Relaxed structures: P42/ncm AuBr(001) on Fd-3m ZnGa2O4(100)

2 cells of AuBr(001) on 1 of ZnGa2O4(100), with [1-10] along [011]; the film is strained by −0.5% and −0.5% in the plane and +0.8% along its normal. The learned potential PET-MAD placed the film on the substrate, for up to three pairs of terminations. DFT then relaxed up to 6 Å on each side of the interface, with the rest of the substrate held and the rest of the film rigid, and the same atoms of each slab alone.

The interface (12 Au, 12 Br, 18 Ga, 36 O and 9 Zn atoms), relaxed in r2SCAN+rVV10:
87
Lattice="5.8848 0 0 0 5.8848 0 0 0 51.2" pbc="T T F"
O 1.332 3.342 6.826
O 4.409 5.254 7.214
Ga 5.814 4.226 7.298
Zn 2.412 2.984 8.293
Ga 4.343 5.882 9.015
O 5.83 1.241 9.143
O 2.846 1.336 9.232
O 0.041 4.487 9.23
O 2.821 4.586 9.369
Ga 1.335 0.024 9.459
Zn 5.871 2.815 10.296
O 4.246 0.009 11.175
O 1.597 0.03 11.338
Ga 2.969 1.47 11.327
Ga 2.954 4.426 11.328
O 1.618 2.926 11.412
O 4.271 2.94 11.411
Zn 5.804 0 12.372
O 2.942 1.605 13.306
O 2.942 4.279 13.306
Ga 1.471 2.942 13.402
Ga 4.414 2.942 13.402
O 0 1.605 13.497
O 0 4.279 13.497
Zn 2.942 0 14.442
O 1.337 2.942 15.387
O 4.548 2.942 15.387
Ga 0 1.471 15.482
Ga 0 4.414 15.482
O 1.337 0 15.577
O 4.548 0 15.577
Zn 2.942 2.942 16.522
O 0 1.337 17.468
O 0 4.548 17.468
Ga 1.471 0 17.563
Ga 4.414 0 17.563
O 2.942 1.337 17.658
O 2.942 4.548 17.658
Zn 0 2.942 18.603
O 1.605 0 19.548
O 4.279 0 19.548
Ga 2.942 1.471 19.643
Ga 2.942 4.414 19.643
O 1.605 2.942 19.738
O 4.279 2.942 19.738
Zn 0 5.808 20.676
O 2.957 1.616 21.633
O 2.947 4.271 21.634
O 5.868 1.599 21.71
Ga 1.465 2.956 21.722
Ga 4.419 2.964 21.715
O 5.881 4.246 21.871
Zn 3.051 5.868 22.755
Ga 5.871 1.335 23.584
O 1.307 2.821 23.686
O 4.553 2.845 23.789
O 1.398 0.034 23.853
O 4.641 5.843 23.88
Ga 5.866 4.346 24.026
Zn 2.923 2.358 24.717
O 0.515 4.431 25.838
Ga 1.651 5.775 25.795
O 2.64 1.269 26.188
Br 5.804 1.505 27.749
Br 3.115 4.159 27.711
Au 1.454 1.366 29.687
Au 4.359 1.362 29.737
Au 1.592 4.301 29.673
Au 4.551 4.333 29.727
Br 2.896 1.337 31.72
Br 0.144 4.338 31.702
Br 0.051 1.365 34.032
Br 2.994 4.308 34.032
Au 0.056 2.845 36.023
Au 2.997 2.845 36.035
Au 0.055 5.788 36.035
Au 2.998 5.787 36.023
Br 2.994 1.367 38.025
Br 0.052 4.309 38.025
Br 0.059 1.367 40.341
Br 3.002 4.309 40.341
Au 1.529 1.367 42.337
Au 4.466 1.367 42.334
Au 1.524 4.309 42.334
Au 4.471 4.309 42.337
Br 2.998 1.373 44.34
Br 0.056 4.316 44.34

The strained slab of P42/ncm AuBr(001) alone (12 Au and 12 Br atoms), relaxed in r2SCAN+rVV10:
24
Lattice="5.8848 0 0 0 5.8848 0 0 0 30.24" pbc="T T F"
Br 0.069 1.373 6.812
Br 3.011 4.315 6.812
Au 1.538 1.367 8.817
Au 4.484 1.366 8.816
Au 1.542 4.308 8.816
Au 4.48 4.309 8.817
Br 3.012 1.365 10.811
Br 0.07 4.307 10.811
Br 0.064 1.364 13.121
Br 3.007 4.306 13.121
Au 0.069 2.843 15.111
Au 3.01 2.843 15.123
Au 0.068 5.786 15.123
Au 3.011 5.786 15.111
Br 3.007 1.365 17.113
Br 0.065 4.307 17.113
Br 0.072 1.365 19.429
Br 3.014 4.308 19.429
Au 1.541 1.365 21.425
Au 4.479 1.365 21.422
Au 1.537 4.308 21.422
Au 4.484 4.308 21.425
Br 3.011 1.372 23.428
Br 0.069 4.314 23.428

The interface (12 Au, 12 Br, 18 Ga, 36 O and 9 Zn atoms), relaxed in r2SCAN+rVV10:
87
Lattice="5.8848 0 0 0 5.8848 0 0 0 51.2" pbc="T T F"
O 1.43 2.676 6.682
O 4.224 3.878 6.701
Ga 5.842 3.439 7.044
Zn 2.922 2.997 7.737
O 5.827 1.24 8.839
O 0.058 4.543 8.79
Ga 1.42 0.058 9.042
O 2.95 1.308 8.963
O 2.896 4.616 9.046
Ga 4.431 5.833 8.988
Zn 0.006 2.873 9.968
O 4.273 5.873 10.947
O 1.605 0.027 10.975
Ga 2.963 1.48 11
Ga 2.927 4.418 11.019
O 1.61 2.937 11.097
O 4.279 2.945 11.094
Zn 5.872 0.001 12.083
O 2.942 1.605 12.995
O 2.942 4.279 12.995
Ga 1.471 2.942 13.09
Ga 4.414 2.942 13.09
O 0 1.605 13.185
O 0 4.279 13.185
Zn 2.942 0 14.13
O 1.337 2.942 15.076
O 4.548 2.942 15.076
Ga 0 1.471 15.171
Ga 0 4.414 15.171
O 1.337 0 15.266
O 4.548 0 15.266
Zn 2.942 2.942 16.211
O 0 1.337 17.156
O 0 4.548 17.156
Ga 1.471 0 17.251
Ga 4.414 0 17.251
O 2.942 1.337 17.346
O 2.942 4.548 17.346
Zn 0 2.942 18.291
O 1.605 0 19.237
O 4.279 0 19.237
Ga 2.942 1.471 19.332
Ga 2.942 4.414 19.332
O 1.605 2.942 19.427
O 4.279 2.942 19.427
Zn 5.883 5.868 20.352
O 2.95 1.608 21.32
O 2.94 4.281 21.326
O 5.853 1.605 21.447
Ga 1.469 2.922 21.406
Ga 4.405 2.97 21.428
O 0.019 4.27 21.481
Zn 3.024 0.008 22.461
Ga 5.815 1.417 23.378
O 1.278 2.885 23.367
O 4.575 2.954 23.456
Ga 0.075 4.427 23.457
O 1.352 0.073 23.625
O 4.657 5.812 23.568
Zn 2.878 2.922 24.681
Ga 2.394 5.85 25.378
O 1.89 4.223 25.649
O 3.29 1.395 25.666
Br 0.979 1.488 27.749
Br 4.145 4.297 27.792
Au 2.498 1.394 29.721
Au 5.427 1.385 29.761
Au 2.626 4.338 29.753
Au 5.59 4.342 29.792
Br 3.954 1.38 31.743
Br 1.174 4.344 31.774
Br 1.098 1.394 34.081
Br 4.04 4.337 34.081
Au 1.103 2.874 36.072
Au 4.044 2.874 36.084
Au 1.102 5.816 36.084
Au 4.045 5.816 36.072
Br 4.041 1.395 38.074
Br 1.099 4.338 38.074
Br 1.106 1.396 40.39
Br 4.048 4.338 40.39
Au 2.575 1.396 42.386
Au 5.513 1.396 42.383
Au 2.571 4.338 42.383
Au 5.518 4.338 42.386
Br 4.045 1.402 44.389
Br 1.102 4.345 44.389
